Relaxed surfaces of MgCaPN4Li3 (P21/m)

Miller indices refer to the conventional cell with roughly a = 5.7 Å, b = 6.5 Å, c = 5.3 Å, beta = 88.3°. A slab's termination, or an adsorbate's site, needn't be the most stable one. Unless it was free, the lattice is the bulk crystal's, which may come from another functional.

A (101) slab (6 Ca, 18 Li, 6 Mg, 24 N and 6 P atoms), relaxed in r2SCAN:
60
Lattice="6.3674 0 0 0 7.6462 0 0 0 27.4452" pbc="T T F"
Li 3.225 5.249 7.541
Li 0.138 4.428 7.688
Ca 3.268 2.233 7.791
N 4.638 4.045 7.859
N 1.331 3.029 8.448
Li 5.733 2.743 9.059
P 4.731 4.944 9.25
N 6.148 5.896 9.271
N 3.364 5.978 9.322
Li 1.68 4.575 9.494
Mg 1.46 7.223 9.491
N 2.836 1.209 9.849
P 1.479 2.206 9.895
Mg 4.758 7.61 10.012
N 0.178 1.191 10.082
N 4.766 3.942 10.556
N 1.571 3.34 11.138
Li 3.493 2.584 11.184
Li 5.993 2.544 11.462
Ca 6.359 5.235 11.614
Ca 3.198 5.285 11.675
Li 0.19 0.349 11.95
Li 2.888 0.39 11.87
N 4.719 7.265 12.171
N 1.553 6.648 12.562
Mg 1.621 3.086 13.259
N 3.379 1.724 13.398
N 6.081 1.727 13.408
P 4.724 0.701 13.455
Li 1.612 0.477 13.725
Li 4.795 6.003 13.72
N 0.195 4.757 14.047
N 2.897 4.753 14.037
P 1.54 5.779 13.99
Mg 4.805 3.394 14.186
N 4.737 7.479 14.884
N 1.535 6.861 15.274
Li 3.373 6.132 15.495
Li 6.072 6.09 15.575
Ca 0.014 1.195 15.77
Ca 3.176 1.245 15.831
Li 2.81 3.936 15.983
N 4.755 3.141 16.308
Li 0.31 3.896 16.262
N 1.583 2.538 16.89
N 3.362 5.29 17.363
Mg 1.574 6.516 17.433
P 4.663 4.274 17.551
N 6.02 5.271 17.597
Li 4.863 1.905 17.952
Mg 4.644 6.903 17.954
N 0.181 0.502 18.123
N 2.965 0.585 18.174
P 1.547 1.537 18.195
Li 2.549 3.738 18.386
N 4.515 3.452 18.997
N 1.454 2.436 19.586
Ca 0.084 4.247 19.654
Li 3.321 2.052 19.757
Li 0.041 1.231 19.904
